Relaxed structures from a DFT study of aniline adsorbed on bare Ta(110)

They can include metastable forms and reference structures, such as a clean host or a free molecule. Learned potentials proposed many of the starting structures, and made any amorphous part.

A slab (C6H7NTa64), relaxed in r2SCAN+rVV10 with the first 32 atoms held:
78
Lattice="11.4097 0 0 -3.8032 10.7572 0 0 0 28" pbc="T T F"
Ta 0.951 1.345 5
Ta 3.803 1.345 5
Ta 6.656 1.345 5
Ta 9.508 1.345 5
Ta 0 4.034 5
Ta 2.852 4.034 5
Ta 5.705 4.034 5
Ta 8.557 4.034 5
Ta -0.951 6.723 5
Ta 1.902 6.723 5
Ta 4.754 6.723 5
Ta 7.606 6.723 5
Ta -1.902 9.412 5
Ta 0.951 9.412 5
Ta 3.803 9.412 5
Ta 6.656 9.412 5
Ta 0 0 7.329
Ta 2.852 0 7.329
Ta 5.705 0 7.329
Ta 8.557 0 7.329
Ta -0.951 2.689 7.329
Ta 1.902 2.689 7.329
Ta 4.754 2.689 7.329
Ta 7.606 2.689 7.329
Ta -1.902 5.379 7.329
Ta 0.951 5.379 7.329
Ta 3.803 5.379 7.329
Ta 6.656 5.379 7.329
Ta -2.852 8.068 7.329
Ta 0 8.068 7.329
Ta 2.852 8.068 7.329
Ta 5.705 8.068 7.329
Ta 0.953 1.346 9.624
Ta 3.807 1.35 9.624
Ta 6.644 1.347 9.634
Ta 9.499 1.351 9.648
Ta 0.001 4.033 9.642
Ta 2.858 4.024 9.634
Ta 5.699 4.027 9.622
Ta 8.548 4.035 9.631
Ta 1.91 6.718 9.648
Ta 4.758 6.715 9.632
Ta 0.951 9.415 9.624
Ta 3.801 9.413 9.642
Ta -0.95 6.721 9.68
Ta 7.601 6.716 9.691
Ta -1.9 9.415 9.666
Ta 6.653 9.413 9.68
Ta 2.875 0.032 11.889
Ta 8.466 0.056 11.897
Ta 11.321 0.092 11.899
Ta 1.9 2.627 11.886
Ta -0.946 2.698 11.905
Ta 4.761 2.7 11.89
Ta 7.6 2.719 11.87
Ta -1.806 5.293 11.883
Ta 1.032 5.311 11.897
Ta 3.832 5.383 11.87
Ta 0.115 8.015 11.9
Ta 2.857 8.076 11.905
Ta 5.591 8.133 11.883
Ta 1.843 10.736 11.886
Ta 6.582 5.276 12.024
Ta -2.84 8.086 12.1
C -1.399 7.982 13.918
C 7.995 9.413 13.916
C -2.245 6.8 13.98
C 7.159 8.224 13.979
C -1.992 9.281 13.99
H -1.754 5.834 14.192
N 6.94 5.794 14.246
C 7.765 6.954 14.162
H -0.325 7.857 14.153
H 6.084 8.369 14.191
H -1.364 10.165 14.18
H 7.523 10.386 14.152
H 7.402 5.012 14.699
H 6.044 5.978 14.687

A slab (C6H7NTa64), relaxed in r2SCAN+rVV10 with the first 32 atoms held:
78
Lattice="11.4097 0 0 -3.8032 10.7572 0 0 0 28" pbc="T T F"
Ta 0.951 1.345 5
Ta 3.803 1.345 5
Ta 6.656 1.345 5
Ta 9.508 1.345 5
Ta 0 4.034 5
Ta 2.852 4.034 5
Ta 5.705 4.034 5
Ta 8.557 4.034 5
Ta -0.951 6.723 5
Ta 1.902 6.723 5
Ta 4.754 6.723 5
Ta 7.606 6.723 5
Ta -1.902 9.412 5
Ta 0.951 9.412 5
Ta 3.803 9.412 5
Ta 6.656 9.412 5
Ta 0 0 7.329
Ta 2.852 0 7.329
Ta 5.705 0 7.329
Ta 8.557 0 7.329
Ta -0.951 2.689 7.329
Ta 1.902 2.689 7.329
Ta 4.754 2.689 7.329
Ta 7.606 2.689 7.329
Ta -1.902 5.379 7.329
Ta 0.951 5.379 7.329
Ta 3.803 5.379 7.329
Ta 6.656 5.379 7.329
Ta -2.852 8.068 7.329
Ta 0 8.068 7.329
Ta 2.852 8.068 7.329
Ta 5.705 8.068 7.329
Ta 3.802 1.339 9.605
Ta 6.66 1.329 9.639
Ta 9.516 1.343 9.643
Ta 0.961 1.359 9.618
Ta 0 4.039 9.647
Ta 2.847 4.037 9.637
Ta 5.689 4.016 9.62
Ta 8.555 4.028 9.64
Ta 1.896 6.729 9.647
Ta 4.745 6.725 9.643
Ta 3.805 9.405 9.644
Ta -0.951 6.733 9.681
Ta 7.603 6.732 9.661
Ta -1.893 9.433 9.666
Ta 0.958 9.415 9.651
Ta 6.656 9.413 9.701
Ta 6.651 5.344 11.82
Ta 8.528 0.024 11.851
Ta 1.85 2.728 11.874
Ta 4.727 2.653 11.87
Ta 7.565 2.693 11.879
Ta 10.409 2.713 11.898
Ta -1.863 5.329 11.876
Ta 1.014 5.358 11.883
Ta 3.837 5.373 11.878
Ta 2.865 8.024 11.889
Ta 1.96 10.741 11.896
Ta 0.056 0.093 11.953
Ta 2.91 0.058 11.961
Ta 8.525 8.005 12.005
Ta -0.003 8.117 11.995
Ta 5.624 8.009 12.071
C 7.886 9.614 13.805
C -2.214 10.304 13.843
C -1.351 7.919 13.855
C -1.02 9.382 13.853
H 6.991 10.261 13.994
H -0.524 7.258 14.168
C 7.662 8.252 14.19
C 8.758 7.376 14.251
N 6.287 7.858 14.328
H 1.665 0.348 14.576
H 6.185 6.887 14.608
H -0.275 9.68 14.591
H 8.688 6.379 14.676
H 5.764 8.44 14.978

A slab (C6H7NTa64), relaxed in r2SCAN+rVV10 with the first 32 atoms held:
78
Lattice="11.4097 0 0 -3.8032 10.7572 0 0 0 28" pbc="T T F"
Ta 0.951 1.345 5
Ta 3.803 1.345 5
Ta 6.656 1.345 5
Ta 9.508 1.345 5
Ta 0 4.034 5
Ta 2.852 4.034 5
Ta 5.705 4.034 5
Ta 8.557 4.034 5
Ta -0.951 6.723 5
Ta 1.902 6.723 5
Ta 4.754 6.723 5
Ta 7.606 6.723 5
Ta -1.902 9.412 5
Ta 0.951 9.412 5
Ta 3.803 9.412 5
Ta 6.656 9.412 5
Ta 0 0 7.329
Ta 2.852 0 7.329
Ta 5.705 0 7.329
Ta 8.557 0 7.329
Ta -0.951 2.689 7.329
Ta 1.902 2.689 7.329
Ta 4.754 2.689 7.329
Ta 7.606 2.689 7.329
Ta -1.902 5.379 7.329
Ta 0.951 5.379 7.329
Ta 3.803 5.379 7.329
Ta 6.656 5.379 7.329
Ta -2.852 8.068 7.329
Ta 0 8.068 7.329
Ta 2.852 8.068 7.329
Ta 5.705 8.068 7.329
Ta 6.662 1.354 9.635
Ta -0.003 4.032 9.638
Ta 2.843 4.039 9.646
Ta 5.703 4.03 9.645
Ta 8.568 4.03 9.632
Ta 7.611 6.72 9.643
Ta -1.903 9.429 9.639
Ta 0.944 9.399 9.631
Ta 9.501 1.334 9.652
Ta 0.94 1.35 9.655
Ta 3.795 1.351 9.652
Ta -0.937 6.733 9.665
Ta 1.893 6.722 9.657
Ta 4.747 6.718 9.653
Ta 3.803 9.423 9.655
Ta 6.652 9.416 9.654
Ta 11.34 0.013 11.907
Ta 2.744 0.057 11.921
Ta 1.86 2.74 11.913
Ta 4.718 2.702 11.891
Ta 7.621 2.695 11.853
Ta 10.437 2.682 11.894
Ta 3.854 5.321 11.88
Ta 6.691 5.34 11.892
Ta -1.879 5.373 11.866
Ta 0.98 5.395 11.859
Ta 5.773 8.025 11.86
Ta -2.8 8.082 11.852
Ta 1.789 10.705 11.937
Ta 4.698 10.686 11.959
Ta 2.916 8.077 12.076
Ta 0.044 8.17 12.125
C 2.941 9.803 13.84
C 0.447 9.966 13.778
H -0.408 10.576 14.137
C 1.75 10.679 14.056
H 3.879 10.271 14.204
C 2.821 8.377 14.288
C 0.334 8.551 14.305
C 1.536 7.85 14.611
H 5.586 0.675 14.836
H 3.674 7.933 14.793
H -0.532 8.323 14.921
H 2.259 6.071 15.278
H 0.579 6.182 15.263
N 1.455 6.68 15.318

A slab (C6H7NTa64), relaxed in rev-vdW-DF2 with the first 32 atoms held:
78
Lattice="11.4314 0 0 -3.8105 10.7776 0 0 0 28.0532" pbc="T T F"
Ta 0.953 1.348 5.01
Ta 3.81 1.348 5.01
Ta 6.669 1.348 5.01
Ta 9.526 1.348 5.01
Ta 0 4.042 5.01
Ta 2.857 4.042 5.01
Ta 5.716 4.042 5.01
Ta 8.573 4.042 5.01
Ta -0.953 6.736 5.01
Ta 1.906 6.736 5.01
Ta 4.763 6.736 5.01
Ta 7.621 6.736 5.01
Ta -1.906 9.43 5.01
Ta 0.953 9.43 5.01
Ta 3.81 9.43 5.01
Ta 6.669 9.43 5.01
Ta 0 0 7.343
Ta 2.857 0 7.343
Ta 5.716 0 7.343
Ta 8.573 0 7.343
Ta -0.953 2.694 7.343
Ta 1.906 2.694 7.343
Ta 4.763 2.694 7.343
Ta 7.621 2.694 7.343
Ta -1.906 5.389 7.343
Ta 0.953 5.389 7.343
Ta 3.81 5.389 7.343
Ta 6.669 5.389 7.343
Ta -2.857 8.083 7.343
Ta 0 8.083 7.343
Ta 2.857 8.083 7.343
Ta 5.716 8.083 7.343
Ta 0.954 1.35 9.645
Ta 3.814 1.352 9.642
Ta 5.711 4.035 9.639
Ta 0.954 9.433 9.645
Ta 6.66 1.349 9.652
Ta 9.519 1.353 9.667
Ta 0.001 4.043 9.662
Ta 2.863 4.035 9.652
Ta 8.565 4.046 9.653
Ta -0.953 6.736 9.702
Ta 1.913 6.732 9.667
Ta 4.77 6.729 9.653
Ta 7.619 6.734 9.71
Ta -1.904 9.433 9.685
Ta 3.811 9.431 9.663
Ta 6.669 9.43 9.702
Ta 2.877 0.027 11.905
Ta 8.492 0.052 11.919
Ta 11.343 0.091 11.921
Ta 1.906 2.639 11.904
Ta -0.95 2.704 11.918
Ta 4.77 2.704 11.902
Ta 7.613 2.725 11.891
Ta -1.809 5.311 11.907
Ta 1.029 5.33 11.919
Ta 3.843 5.392 11.891
Ta 0.115 8.031 11.921
Ta 2.866 8.089 11.918
Ta 5.611 8.148 11.907
Ta 1.852 10.76 11.904
Ta 6.608 5.303 12.033
Ta -2.841 8.107 12.134
C -2.238 6.82 14.022
C -1.392 8.008 13.96
C 7.176 8.245 14.022
C -1.991 9.311 14.03
C 8.013 9.439 13.96
H -1.74 5.849 14.238
C 7.788 6.97 14.201
H -0.31 7.886 14.197
H 6.095 8.389 14.238
H -1.361 10.204 14.223
H 7.536 10.418 14.196
N 6.963 5.802 14.277
H 7.432 5.009 14.725
H 6.059 5.978 14.725

A slab (C6H7NTa64), relaxed in vdW-DF2 with the first 32 atoms held:
78
Lattice="11.7143 0 0 -3.9048 11.0444 0 0 0 28.7476" pbc="T T F"
Ta 0.976 1.381 5.134
Ta 3.905 1.381 5.134
Ta 6.834 1.381 5.134
Ta 9.762 1.381 5.134
Ta 0 4.142 5.134
Ta 2.928 4.142 5.134
Ta 5.857 4.142 5.134
Ta 8.786 4.142 5.134
Ta -0.976 6.902 5.134
Ta 1.953 6.902 5.134
Ta 4.881 6.902 5.134
Ta 7.809 6.902 5.134
Ta -1.953 9.663 5.134
Ta 0.976 9.663 5.134
Ta 3.905 9.663 5.134
Ta 6.834 9.663 5.134
Ta 0 0 7.525
Ta 2.928 0 7.525
Ta 5.857 0 7.525
Ta 8.786 0 7.525
Ta -0.976 2.761 7.525
Ta 1.953 2.761 7.525
Ta 4.881 2.761 7.525
Ta 7.809 2.761 7.525
Ta -1.953 5.523 7.525
Ta 0.976 5.523 7.525
Ta 3.905 5.523 7.525
Ta 6.834 5.523 7.525
Ta -2.928 8.283 7.525
Ta 0 8.283 7.525
Ta 2.928 8.283 7.525
Ta 5.857 8.283 7.525
Ta 0.974 1.381 9.888
Ta 3.91 1.389 9.873
Ta 6.827 1.382 9.887
Ta 9.758 1.386 9.904
Ta -0.002 4.144 9.9
Ta 2.931 4.137 9.887
Ta 5.852 4.136 9.874
Ta 8.776 4.146 9.89
Ta -0.975 6.906 9.941
Ta 1.957 6.901 9.904
Ta 4.887 6.896 9.89
Ta -1.957 9.659 9.943
Ta 0.976 9.662 9.888
Ta 3.907 9.663 9.9
Ta 6.835 9.667 9.941
Ta 7.809 6.903 9.97
Ta 2.965 0.052 12.157
Ta 8.71 0.051 12.201
Ta 11.632 0.082 12.21
Ta 1.948 2.715 12.188
Ta -0.966 2.763 12.201
Ta 4.892 2.777 12.188
Ta 7.806 2.788 12.176
Ta -1.851 5.444 12.17
Ta 1.049 5.468 12.202
Ta 3.931 5.528 12.176
Ta 0.103 8.234 12.209
Ta 2.925 8.293 12.201
Ta 5.747 8.353 12.171
Ta 1.91 11.025 12.188
Ta 6.754 5.409 12.32
Ta -2.909 8.314 12.488
C -2.343 6.974 14.476
C -1.499 8.169 14.466
C 7.35 8.399 14.47
C 8.191 9.595 14.463
C 7.963 7.123 14.628
C -2.107 9.455 14.578
N 7.13 5.942 14.653
H -1.867 6.011 14.674
H -0.435 8.051 14.68
H 6.282 8.523 14.667
H -1.487 10.336 14.731
H 7.721 10.558 14.675
H 7.587 5.154 15.107
H 6.232 6.111 15.105
